Relaxed crystal structures

Ta3WRu (Cmcm), relaxed in r2SCAN:
{"group": "Cmcm", "cell": {"a": 4.52, "b": 16.231, "c": 4.519}, "sites": [["Ta", "4c", 0, 0.055, 0.25], ["Ta", "4c", 0, 0.2503, 0.25], ["Ta", "4c", 0, 0.4461, 0.25], ["W", "4c", 0, 0.6515, 0.25], ["Ru", "4c", 0, 0.8491, 0.25]]}

Ta4W2Mo3 (P-3m1), relaxed in r2SCAN:
{"group": "P-3m1", "cell": {"a": 4.541, "c": 8.368}, "sites": [["Ta", "2c", 0, 0, 0.3289], ["Ta", "2d", "1/3", "2/3", 0.1109], ["W", "2d", "1/3", "2/3", 0.7728], ["Mo", "1a", 0, 0, 0], ["Mo", "2d", "1/3", "2/3", 0.4512]]}

Ta4W2Mo3 (I4/mmm), relaxed in r2SCAN:
{"group": "I4/mmm", "cell": {"a": 3.211, "c": 28.945}, "sites": [["Mo", "2a", 0, 0, 0], ["Ta", "4e", 0, 0, 0.4444], ["Mo", "4e", 0, 0, 0.1116], ["Ta", "4e", 0, 0, 0.3338], ["W", "4e", 0, 0, 0.2239]]}

Ta4Nb2W3 (P-3m1), relaxed in r2SCAN:
{"group": "P-3m1", "cell": {"a": 4.61, "c": 8.391}, "sites": [["Ta", "2c", 0, 0, 0.3316], ["Ta", "2d", "1/3", "2/3", 0.112], ["Nb", "2d", "1/3", "2/3", 0.7743], ["W", "1a", 0, 0, 0], ["W", "2d", "1/3", "2/3", 0.4499]]}

TaWB (Cmcm), relaxed in r2SCAN:
{"group": "Cmcm", "cell": {"a": 3.201, "b": 15.283, "c": 3.163}, "sites": [["W", "4c", 0, 0.0812, 0.25], ["Ta", "4c", 0, 0.3049, 0.25], ["B", "4c", 0, 0.4665, 0.25]]}

Ta4Nb2W3 (I4/mmm), relaxed in r2SCAN:
{"group": "I4/mmm", "cell": {"a": 3.245, "c": 29.37}, "sites": [["W", "2a", 0, 0, 0], ["Ta", "4e", 0, 0, 0.4454], ["W", "4e", 0, 0, 0.1096], ["Ta", "4e", 0, 0, 0.3366], ["Nb", "4e", 0, 0, 0.2217]]}
